Relaxed structures from a DFT study of interstitial O at the 1/2⟨110⟩ edge dislocation in Ni (Fm-3m)

They can include metastable forms and reference structures, such as a clean host or a free molecule. Learned potentials proposed many of the starting structures, and made any amorphous part.

The defect in the dipole's cell (Ni744O, net moment 478.3 μB), relaxed in RPBE with the first 504 atoms held:
745
Lattice="39.1815 0 0 0.065 24.6281 2.177 0 0 8.7077" pbc="T T T"
Ni 5.108 1.244 0.644
Ni 7.734 1.296 0.631
Ni 10.379 1.299 0.629
Ni 13.014 1.258 0.639
Ni 28.683 6.847 0.636
Ni 23.668 6.92 0.636
Ni 26.174 6.865 0.636
Ni 31.193 6.863 0.636
Ni 33.701 6.915 0.635
Ni 21.172 7.009 0.636
Ni 36.202 7.001 0.634
Ni 18.698 7.128 0.649
Ni 38.684 7.111 0.64
Ni 20.858 0.911 0.698
Ni 18.248 1.038 0.679
Ni 2.495 1.144 0.663
Ni 15.633 1.165 0.658
Ni 1.95 7.242 0.672
Ni 16.267 7.271 0.694
Ni 4.35 7.377 0.751
Ni 13.881 7.39 0.792
Ni 6.726 7.414 0.866
Ni 9.112 7.386 0.933
Ni 11.504 7.396 0.901
Ni 17.029 3.124 1.344
Ni 3.725 3.226 1.322
Ni 14.4 3.247 1.309
Ni 6.372 3.305 1.284
Ni 9.052 3.316 1.261
Ni 11.738 3.307 1.273
Ni 24.807 2.797 1.403
Ni 22.227 2.881 1.39
Ni 19.637 2.994 1.37
Ni 37.691 2.981 1.375
Ni 1.107 3.103 1.352
Ni 24.971 8.947 1.364
Ni 27.45 8.913 1.356
Ni 29.931 8.911 1.356
Ni 32.411 8.943 1.363
Ni 22.498 9.021 1.375
Ni 34.887 9.013 1.372
Ni 20.04 9.131 1.393
Ni 37.35 9.117 1.386
Ni 0.614 9.246 1.412
Ni 17.6 9.268 1.424
Ni 20.211 15.354 1.45
Ni 3.046 9.382 1.454
Ni 15.171 9.404 1.471
Ni 5.475 9.473 1.51
Ni 12.743 9.474 1.529
Ni 17.768 15.489 1.479
Ni 2.919 15.581 1.495
Ni 15.308 15.595 1.495
Ni 5.393 15.655 1.505
Ni 7.874 15.692 1.512
Ni 10.355 15.694 1.513
Ni 12.835 15.663 1.506
Ni 7.901 9.487 1.557
Ni 10.321 9.48 1.565
Ni 7.706 5.32 1.839
Ni 10.4 5.315 1.826
Ni 4.979 5.29 1.928
Ni 13.115 5.297 1.888
Ni 18.449 5.08 2.047
Ni 2.304 5.186 2.016
Ni 15.824 5.208 1.991
Ni 26.131 4.813 2.101
Ni 28.675 4.793 2.104
Ni 31.219 4.811 2.102
Ni 23.583 4.872 2.093
Ni 33.765 4.868 2.095
Ni 21.026 4.964 2.076
Ni 36.318 4.956 2.081
Ni 38.884 5.065 2.058
Ni 23.775 11.042 2.103
Ni 21.322 11.14 2.126
Ni 38.519 11.255 2.146
Ni 6.521 23.87 2.143
Ni 9.123 23.899 2.14
Ni 11.729 23.88 2.143
Ni 18.88 11.273 2.152
Ni 1.777 11.389 2.175
Ni 16.441 11.41 2.183
Ni 4.22 11.498 2.208
Ni 13.998 11.509 2.219
Ni 6.668 11.551 2.242
Ni 19.109 17.493 2.223
Ni 16.632 17.608 2.233
Ni 4.101 17.68 2.233
Ni 6.608 17.737 2.232
Ni 11.627 17.743 2.233
Ni 14.134 17.693 2.233
Ni 9.118 17.758 2.233
Ni 22.154 23.455 2.208
Ni 19.539 23.582 2.188
Ni 1.325 23.69 2.171
Ni 16.931 23.709 2.169
Ni 3.924 23.797 2.155
Ni 14.329 23.814 2.152
Ni 9.111 11.559 2.261
Ni 11.552 11.55 2.251
Ni 1.19 1.083 2.85
Ni 16.941 1.103 2.846
Ni 3.801 1.199 2.83
Ni 14.324 1.217 2.825
Ni 6.419 1.277 2.813
Ni 9.055 1.302 2.806
Ni 11.7 1.285 2.81
Ni 29.938 6.85 2.813
Ni 24.92 6.888 2.813
Ni 27.428 6.852 2.813
Ni 32.447 6.885 2.813
Ni 22.418 6.961 2.812
Ni 34.953 6.954 2.812
Ni 19.931 7.065 2.817
Ni 37.446 7.053 2.812
Ni 0.732 7.174 2.829
Ni 17.476 7.196 2.843
Ni 22.589 13.151 2.85
Ni 22.16 0.853 2.884
Ni 19.554 0.973 2.865
Ni 3.156 7.313 2.882
Ni 15.07 7.342 2.914
Ni 20.15 13.279 2.883
Ni 0.512 13.399 2.909
Ni 17.709 13.417 2.911
Ni 2.961 13.516 2.931
Ni 15.26 13.531 2.935
Ni 5.305 19.762 2.947
Ni 7.85 19.805 2.942
Ni 10.393 19.809 2.942
Ni 12.938 19.773 2.947
Ni 5.539 7.412 2.986
Ni 12.693 7.405 3.028
Ni 5.42 13.593 2.951
Ni 7.882 13.627 2.967
Ni 10.342 13.628 2.97
Ni 12.802 13.6 2.956
Ni 20.642 19.477 3.014
Ni 18.051 19.599 2.978
Ni 2.755 19.685 2.958
Ni 15.489 19.701 2.958
Ni 7.917 7.398 3.088
Ni 10.31 7.385 3.107
Ni 7.709 3.316 3.446
Ni 10.396 3.313 3.439
Ni 38.988 3.041 3.541
Ni 18.335 3.058 3.535
Ni 2.413 3.166 3.515
Ni 15.718 3.189 3.505
Ni 5.044 3.275 3.48
Ni 13.074 3.287 3.467
Ni 26.21 8.926 3.536
Ni 28.69 8.908 3.532
Ni 31.171 8.923 3.536
Ni 23.733 8.979 3.546
Ni 33.65 8.973 3.544
Ni 23.518 2.835 3.574
Ni 20.934 2.935 3.558
Ni 21.267 9.072 3.56
Ni 36.121 9.061 3.555
Ni 18.818 9.197 3.583
Ni 38.576 9.179 3.574
Ni 1.832 9.315 3.608
Ni 16.385 9.34 3.623
Ni 21.427 15.282 3.606
Ni 18.992 15.424 3.644
Ni 3.975 21.765 3.647
Ni 6.55 21.832 3.638
Ni 11.697 21.841 3.638
Ni 14.274 21.78 3.647
Ni 9.123 21.859 3.636
Ni 4.26 9.437 3.658
Ni 13.957 9.45 3.677
Ni 6.689 9.487 3.714
Ni 9.111 9.482 3.743
Ni 11.531 9.481 3.729
Ni 1.686 15.53 3.666
Ni 16.54 15.546 3.665
Ni 4.155 15.623 3.677
Ni 14.072 15.634 3.678
Ni 6.633 15.678 3.686
Ni 9.115 15.697 3.69
Ni 11.595 15.683 3.687
Ni 19.453 21.563 3.685
Ni 16.857 21.684 3.663
Ni 9.055 5.318 4.001
Ni 11.751 5.312 4.023
Ni 6.346 5.315 4.052
Ni 14.48 5.262 4.12
Ni 19.742 5.019 4.241
Ni 37.598 5.008 4.248
Ni 0.997 5.125 4.218
Ni 17.145 5.144 4.201
Ni 3.63 5.245 4.156
Ni 24.858 4.838 4.275
Ni 27.404 4.798 4.28
Ni 29.947 4.797 4.28
Ni 32.491 4.835 4.277
Ni 22.306 4.915 4.263
Ni 35.04 4.909 4.266
Ni 25.005 11.011 4.269
Ni 22.548 11.086 4.291
Ni 20.1 11.204 4.315
Ni 0.557 11.322 4.337
Ni 17.661 11.343 4.344
Ni 2.625 23.747 4.339
Ni 5.222 23.839 4.325
Ni 15.63 23.765 4.337
Ni 7.821 23.89 4.318
Ni 10.426 23.895 4.318
Ni 13.029 23.852 4.323
Ni 2.998 11.449 4.368
Ni 5.444 11.532 4.402
Ni 12.774 11.536 4.413
Ni 15.22 11.467 4.377
Ni 7.89 11.559 4.431
Ni 10.331 11.557 4.436
Ni 20.335 17.426 4.386
Ni 2.849 17.64 4.411
Ni 17.874 17.554 4.407
Ni 5.354 17.713 4.409
Ni 12.881 17.723 4.41
Ni 15.385 17.654 4.41
Ni 7.863 17.752 4.409
Ni 10.373 17.755 4.41
Ni 20.846 23.517 4.375
Ni 18.234 23.647 4.355
Ni 18.248 1.038 5.032
Ni 2.495 1.144 5.017
Ni 5.109 1.244 4.998
Ni 15.633 1.165 5.012
Ni 7.734 1.296 4.985
Ni 10.379 1.299 4.983
Ni 13.014 1.258 4.993
Ni 28.683 6.847 4.99
Ni 23.668 6.92 4.989
Ni 26.174 6.865 4.99
Ni 31.193 6.863 4.99
Ni 33.701 6.915 4.989
Ni 21.172 7.009 4.99
Ni 36.202 7.001 4.988
Ni 18.698 7.128 5.003
Ni 38.684 7.111 4.994
Ni 1.95 7.242 5.026
Ni 16.267 7.271 5.048
Ni 21.369 13.211 5.044
Ni 20.858 0.911 5.052
Ni 4.35 7.376 5.105
Ni 13.881 7.39 5.146
Ni 18.93 13.349 5.075
Ni 1.735 13.461 5.097
Ni 16.486 13.479 5.1
Ni 4.189 13.56 5.118
Ni 6.651 13.615 5.137
Ni 9.112 13.63 5.148
Ni 11.572 13.618 5.142
Ni 14.032 13.571 5.123
Ni 4.031 19.727 5.128
Ni 14.212 19.741 5.128
Ni 16.768 19.653 5.144
Ni 6.578 19.788 5.12
Ni 9.122 19.812 5.119
Ni 11.665 19.796 5.121
Ni 6.726 7.414 5.22
Ni 19.341 19.54 5.171
Ni 9.112 7.386 5.287
Ni 11.504 7.395 5.255
Ni 6.372 3.305 5.638
Ni 9.051 3.316 5.615
Ni 11.738 3.307 5.626
Ni 22.227 2.881 5.744
Ni 19.637 2.994 5.724
Ni 37.691 2.981 5.728
Ni 1.107 3.103 5.706
Ni 17.029 3.124 5.698
Ni 3.725 3.226 5.675
Ni 14.4 3.247 5.663
Ni 24.971 8.947 5.717
Ni 27.45 8.913 5.71
Ni 29.931 8.911 5.71
Ni 32.411 8.943 5.716
Ni 22.498 9.021 5.729
Ni 34.887 9.013 5.726
Ni 20.04 9.131 5.746
Ni 37.35 9.117 5.739
Ni 24.807 2.797 5.757
Ni 0.614 9.246 5.765
Ni 17.6 9.268 5.778
Ni 3.046 9.382 5.808
Ni 15.171 9.404 5.825
Ni 20.211 15.354 5.804
Ni 17.768 15.489 5.833
Ni 2.919 15.581 5.849
Ni 15.308 15.595 5.849
Ni 18.153 21.625 5.85
Ni 2.686 21.719 5.832
Ni 15.564 21.736 5.831
Ni 5.263 21.803 5.819
Ni 12.985 21.815 5.818
Ni 7.837 21.851 5.813
Ni 10.41 21.855 5.814
Ni 5.475 9.473 5.864
Ni 7.901 9.487 5.911
Ni 10.321 9.48 5.919
Ni 12.743 9.474 5.883
Ni 5.393 15.655 5.858
Ni 7.874 15.692 5.866
Ni 10.355 15.694 5.867
Ni 12.835 15.663 5.86
Ni 20.758 21.497 5.875
Ni 7.706 5.32 6.193
Ni 10.4 5.315 6.18
Ni 13.115 5.297 6.241
Ni 15.824 5.208 6.345
Ni 4.98 5.29 6.282
Ni 23.583 4.872 6.447
Ni 33.765 4.868 6.449
Ni 21.026 4.964 6.43
Ni 36.318 4.956 6.435
Ni 18.449 5.08 6.401
Ni 38.884 5.065 6.412
Ni 2.304 5.186 6.37
Ni 26.131 4.813 6.455
Ni 28.675 4.793 6.458
Ni 31.219 4.811 6.456
Ni 23.775 11.042 6.457
Ni 21.322 11.14 6.479
Ni 18.88 11.273 6.506
Ni 38.519 11.255 6.5
Ni 1.777 11.389 6.529
Ni 16.441 11.41 6.537
Ni 19.539 23.582 6.542
Ni 1.325 23.69 6.525
Ni 16.931 23.709 6.523
Ni 3.924 23.797 6.508
Ni 14.329 23.814 6.506
Ni 6.521 23.87 6.497
Ni 9.123 23.899 6.494
Ni 11.729 23.88 6.496
Ni 4.22 11.498 6.562
Ni 13.998 11.509 6.572
Ni 6.668 11.551 6.596
Ni 9.111 11.559 6.614
Ni 11.552 11.55 6.605
Ni 19.109 17.493 6.577
Ni 16.632 17.608 6.587
Ni 4.101 17.68 6.587
Ni 6.608 17.737 6.586
Ni 11.627 17.743 6.587
Ni 14.134 17.693 6.587
Ni 9.118 17.758 6.587
Ni 22.154 23.455 6.562
Ni 22.16 0.853 7.238
Ni 19.554 0.973 7.219
Ni 1.19 1.083 7.204
Ni 16.941 1.103 7.2
Ni 3.801 1.199 7.184
Ni 14.324 1.217 7.179
Ni 6.419 1.277 7.167
Ni 9.056 1.302 7.16
Ni 11.699 1.285 7.164
Ni 29.938 6.85 7.167
Ni 24.92 6.888 7.167
Ni 27.428 6.852 7.167
Ni 32.447 6.885 7.167
Ni 22.418 6.961 7.166
Ni 34.953 6.954 7.166
Ni 19.931 7.065 7.171
Ni 37.446 7.053 7.167
Ni 0.732 7.174 7.183
Ni 17.476 7.196 7.197
Ni 3.156 7.313 7.236
Ni 22.589 13.151 7.204
Ni 20.15 13.279 7.237
Ni 15.07 7.342 7.268
Ni 5.539 7.412 7.34
Ni 0.512 13.399 7.263
Ni 17.709 13.417 7.265
Ni 2.961 13.516 7.285
Ni 15.26 13.531 7.289
Ni 5.42 13.593 7.305
Ni 7.882 13.627 7.321
Ni 10.342 13.628 7.324
Ni 12.802 13.6 7.31
Ni 18.051 19.599 7.332
Ni 2.755 19.685 7.312
Ni 15.489 19.701 7.312
Ni 5.305 19.762 7.3
Ni 7.85 19.805 7.296
Ni 10.393 19.809 7.296
Ni 12.938 19.773 7.301
Ni 7.917 7.398 7.442
Ni 12.694 7.405 7.382
Ni 20.642 19.477 7.368
Ni 10.31 7.385 7.461
Ni 5.044 3.275 7.834
Ni 7.709 3.316 7.8
Ni 10.396 3.314 7.793
Ni 13.074 3.287 7.821
Ni 23.518 2.835 7.928
Ni 20.934 2.935 7.912
Ni 38.988 3.041 7.895
Ni 18.335 3.058 7.889
Ni 2.413 3.167 7.869
Ni 15.718 3.19 7.859
Ni 26.21 8.926 7.89
Ni 28.69 8.908 7.886
Ni 31.171 8.923 7.89
Ni 23.733 8.979 7.9
Ni 33.65 8.973 7.898
Ni 21.267 9.072 7.914
Ni 36.121 9.061 7.909
Ni 18.818 9.197 7.937
Ni 38.576 9.179 7.928
Ni 1.832 9.315 7.962
Ni 16.385 9.34 7.977
Ni 4.26 9.437 8.012
Ni 13.957 9.45 8.031
Ni 21.427 15.282 7.961
Ni 18.992 15.424 7.998
Ni 1.686 15.53 8.02
Ni 16.54 15.546 8.019
Ni 4.155 15.623 8.031
Ni 14.072 15.634 8.032
Ni 6.633 15.678 8.04
Ni 9.115 15.697 8.045
Ni 11.595 15.683 8.042
Ni 19.453 21.563 8.038
Ni 16.857 21.684 8.016
Ni 3.975 21.765 8.001
Ni 6.55 21.832 7.992
Ni 11.697 21.841 7.992
Ni 14.274 21.78 8.001
Ni 9.123 21.859 7.99
Ni 6.689 9.487 8.068
Ni 9.111 9.482 8.098
Ni 11.531 9.481 8.083
Ni 6.346 5.315 8.406
Ni 9.054 5.318 8.355
Ni 11.751 5.312 8.377
Ni 3.63 5.245 8.51
Ni 14.48 5.262 8.474
Ni 24.858 4.838 8.629
Ni 27.404 4.798 8.634
Ni 29.947 4.797 8.635
Ni 32.491 4.835 8.631
Ni 22.306 4.915 8.617
Ni 35.04 4.909 8.62
Ni 19.742 5.019 8.595
Ni 37.598 5.008 8.602
Ni 0.997 5.125 8.572
Ni 17.145 5.144 8.556
Ni 25.005 11.011 8.623
Ni 22.548 11.086 8.645
Ni 20.1 11.204 8.669
Ni 0.557 11.322 8.691
Ni 17.661 11.343 8.698
Ni 2.998 11.449 8.722
Ni 15.22 11.467 8.731
Ni 20.335 17.426 8.74
Ni 20.846 23.517 8.729
Ni 18.234 23.647 8.709
Ni 2.625 23.747 8.694
Ni 5.222 23.839 8.679
Ni 15.63 23.765 8.691
Ni 7.821 23.89 8.672
Ni 10.426 23.895 8.672
Ni 13.029 23.852 8.677
Ni 5.444 11.532 8.757
Ni 12.774 11.536 8.767
Ni 7.89 11.559 8.785
Ni 10.331 11.557 8.79
Ni 2.85 17.64 8.765
Ni 17.874 17.554 8.761
Ni 5.354 17.713 8.763
Ni 12.881 17.723 8.764
Ni 15.385 17.654 8.764
Ni 7.863 17.752 8.763
Ni 10.373 17.755 8.764
Ni 21.369 13.211 9.398
Ni 18.93 13.349 9.429
Ni 1.735 13.461 9.452
Ni 16.486 13.479 9.454
Ni 4.189 13.56 9.472
Ni 6.651 13.615 9.491
Ni 9.112 13.63 9.502
Ni 11.572 13.618 9.496
Ni 14.032 13.571 9.477
Ni 19.341 19.54 9.525
Ni 4.031 19.727 9.482
Ni 14.212 19.741 9.482
Ni 16.768 19.653 9.498
Ni 6.578 19.788 9.475
Ni 9.121 19.812 9.473
Ni 11.665 19.796 9.475
Ni 20.758 21.497 10.229
Ni 18.153 21.625 10.204
Ni 2.686 21.719 10.186
Ni 15.564 21.736 10.185
Ni 5.263 21.803 10.173
Ni 12.985 21.815 10.173
Ni 7.837 21.851 10.168
Ni 10.41 21.855 10.168
Ni 26.051 0.74 0.724
Ni 28.665 0.694 0.715
Ni 31.262 0.708 0.711
Ni 23.453 0.808 0.716
Ni 33.857 0.789 0.7
Ni 36.463 0.905 0.692
Ni 39.069 1.024 0.68
Ni 29.956 2.743 1.403
Ni 27.385 2.75 1.404
Ni 32.524 2.787 1.398
Ni 35.101 2.873 1.386
Ni 25.067 15.127 1.361
Ni 32.34 15.111 1.364
Ni 22.641 15.217 1.41
Ni 34.77 15.206 1.413
Ni 37.199 15.343 1.451
Ni 0.46 15.471 1.478
Ni 26.319 17.182 2.018
Ni 28.696 17.187 1.962
Ni 31.087 17.17 1.993
Ni 26.234 10.986 2.085
Ni 28.694 10.967 2.077
Ni 31.157 10.98 2.085
Ni 33.62 11.029 2.104
Ni 36.075 11.128 2.122
Ni 23.945 17.224 2.115
Ni 33.47 17.205 2.124
Ni 35.874 17.35 2.185
Ni 21.55 17.354 2.189
Ni 38.317 17.477 2.218
Ni 1.608 17.589 2.23
Ni 27.369 23.32 2.239
Ni 30.043 23.274 2.204
Ni 32.668 23.329 2.195
Ni 24.752 23.368 2.229
Ni 35.301 23.456 2.195
Ni 37.91 23.576 2.183
Ni 27.478 13.036 2.796
Ni 29.919 13.029 2.794
Ni 25.033 13.069 2.82
Ni 32.368 13.053 2.82
Ni 27.36 0.711 2.894
Ni 29.964 0.696 2.891
Ni 32.558 0.743 2.882
Ni 24.753 0.769 2.898
Ni 35.159 0.845 2.872
Ni 37.765 0.964 2.864
Ni 34.816 13.136 2.852
Ni 37.255 13.265 2.881
Ni 34.307 19.346 2.986
Ni 36.858 19.47 2.976
Ni 0.22 19.584 2.966
Ni 31.488 19.258 3.124
Ni 23.254 19.358 3.073
Ni 25.922 19.291 3.166
Ni 28.533 19.273 3.203
Ni 26.282 15.111 3.515
Ni 28.7 15.1 3.492
Ni 31.122 15.087 3.508
Ni 28.671 2.743 3.581
Ni 26.097 2.771 3.58
Ni 31.24 2.76 3.578
Ni 33.811 2.826 3.569
Ni 36.393 2.926 3.557
Ni 33.561 15.134 3.564
Ni 23.854 15.163 3.563
Ni 35.985 15.276 3.609
Ni 38.419 15.408 3.643
Ni 30.028 21.246 3.703
Ni 24.667 21.338 3.749
Ni 32.775 21.307 3.684
Ni 22.054 21.437 3.714
Ni 35.408 21.436 3.694
Ni 38.005 21.558 3.676
Ni 1.402 21.67 3.662
Ni 27.31 21.3 3.779
Ni 29.905 17.183 4.12
Ni 32.279 17.118 4.221
Ni 25.134 17.19 4.242
Ni 27.514 17.19 4.163
Ni 27.465 10.975 4.257
Ni 29.925 10.971 4.257
Ni 32.388 11 4.272
Ni 34.848 11.074 4.29
Ni 37.298 11.189 4.31
Ni 22.753 17.284 4.334
Ni 34.668 17.28 4.334
Ni 37.093 17.415 4.383
Ni 0.369 17.536 4.403
Ni 26.06 23.338 4.411
Ni 28.717 23.286 4.397
Ni 31.353 23.283 4.385
Ni 23.449 23.409 4.396
Ni 33.984 23.389 4.374
Ni 36.607 23.516 4.365
Ni 39.21 23.636 4.354
Ni 36.462 0.905 5.045
Ni 39.069 1.025 5.034
Ni 26.257 13.048 4.983
Ni 28.702 13.04 4.971
Ni 31.142 13.042 4.984
Ni 23.81 13.103 5.012
Ni 33.59 13.088 5.016
Ni 36.036 13.197 5.043
Ni 26.051 0.742 5.076
Ni 28.66 0.704 5.072
Ni 31.263 0.714 5.065
Ni 23.453 0.809 5.069
Ni 33.858 0.79 5.053
Ni 38.474 13.332 5.072
Ni 33.138 19.223 5.116
Ni 38.139 19.528 5.148
Ni 1.495 19.637 5.138
Ni 21.932 19.413 5.213
Ni 35.602 19.411 5.167
Ni 24.578 19.314 5.296
Ni 29.741 19.277 5.308
Ni 27.238 19.283 5.382
Ni 35.101 2.874 5.74
Ni 25.068 15.126 5.714
Ni 27.493 15.104 5.677
Ni 29.917 15.124 5.673
Ni 32.338 15.111 5.718
Ni 29.956 2.747 5.758
Ni 27.383 2.754 5.759
Ni 32.525 2.788 5.752
Ni 22.641 15.217 5.763
Ni 34.776 15.192 5.762
Ni 37.201 15.343 5.805
Ni 0.461 15.471 5.833
Ni 0.115 21.615 5.846
Ni 25.976 21.313 5.943
Ni 31.386 21.287 5.916
Ni 23.358 21.38 5.908
Ni 34.112 21.374 5.883
Ni 36.716 21.5 5.861
O 31.475 19.351 6.021
Ni 28.616 21.313 5.963
Ni 28.696 17.194 6.326
Ni 26.234 10.986 6.439
Ni 28.696 10.971 6.432
Ni 31.157 10.984 6.441
Ni 26.316 17.18 6.371
Ni 31.1 17.204 6.373
Ni 33.619 11.031 6.458
Ni 36.075 11.127 6.476
Ni 23.945 17.223 6.469
Ni 33.497 17.161 6.477
Ni 21.55 17.353 6.543
Ni 35.877 17.353 6.542
Ni 35.301 23.455 6.546
Ni 37.911 23.578 6.538
Ni 38.318 17.478 6.573
Ni 1.609 17.59 6.585
Ni 27.369 23.326 6.588
Ni 30.029 23.288 6.575
Ni 32.671 23.327 6.554
Ni 24.751 23.37 6.583
Ni 29.921 13.043 7.149
Ni 29.965 0.699 7.245
Ni 32.56 0.746 7.238
Ni 35.161 0.848 7.228
Ni 37.765 0.964 7.217
Ni 27.479 13.039 7.15
Ni 25.033 13.069 7.173
Ni 32.366 13.06 7.177
Ni 34.815 13.136 7.207
Ni 37.254 13.267 7.235
Ni 27.349 0.723 7.255
Ni 24.751 0.77 7.253
Ni 36.854 19.472 7.335
Ni 0.218 19.585 7.321
Ni 34.269 19.333 7.383
Ni 23.256 19.357 7.428
Ni 25.929 19.29 7.522
Ni 28.603 19.281 7.602
Ni 28.703 15.111 7.848
Ni 28.671 2.743 7.935
Ni 26.093 2.775 7.936
Ni 31.24 2.76 7.933
Ni 33.812 2.827 7.924
Ni 36.394 2.927 7.911
Ni 26.28 15.109 7.868
Ni 31.124 15.121 7.865
Ni 33.557 15.139 7.923
Ni 23.854 15.162 7.916
Ni 31.284 19.304 7.882
Ni 35.983 15.276 7.963
Ni 38.418 15.409 7.997
Ni 35.406 21.433 8.043
Ni 38.005 21.559 8.031
Ni 1.403 21.67 8.017
Ni 24.667 21.337 8.103
Ni 27.304 21.301 8.129
Ni 32.794 21.313 8.091
Ni 22.053 21.437 8.068
Ni 29.942 21.318 8.159
Ni 27.503 17.187 8.51
Ni 29.892 17.213 8.514
Ni 27.464 10.973 8.61
Ni 29.926 10.973 8.61
Ni 32.388 11.001 8.626
Ni 34.848 11.074 8.644
Ni 25.131 17.188 8.596
Ni 32.297 17.162 8.599
Ni 37.298 11.19 8.664
Ni 22.752 17.283 8.688
Ni 34.666 17.277 8.693
Ni 37.089 17.417 8.737
Ni 31.358 23.295 8.732
Ni 33.994 23.397 8.726
Ni 36.607 23.515 8.719
Ni 39.211 23.636 8.709
Ni 0.368 17.537 8.757
Ni 26.056 23.34 8.765
Ni 28.679 23.321 8.765
Ni 23.448 23.409 8.75
Ni 26.255 13.047 9.336
Ni 28.699 13.033 9.322
Ni 31.143 13.045 9.334
Ni 23.81 13.103 9.366
Ni 33.592 13.088 9.37
Ni 36.035 13.201 9.397
Ni 38.474 13.332 9.426
Ni 35.561 19.408 9.517
Ni 38.126 19.529 9.503
Ni 1.49 19.637 9.492
Ni 21.936 19.413 9.568
Ni 24.591 19.314 9.651
Ni 27.266 19.279 9.728
Ni 32.936 19.289 9.652
Ni 29.915 19.273 9.865
Ni 27.49 15.102 10.028
Ni 29.91 15.1 10.026
Ni 31.414 21.233 10.233
Ni 34.108 21.375 10.231
Ni 36.708 21.497 10.213
Ni 0.113 21.614 10.2
Ni 25.985 21.31 10.295
Ni 28.625 21.296 10.311
Ni 23.36 21.379 10.261
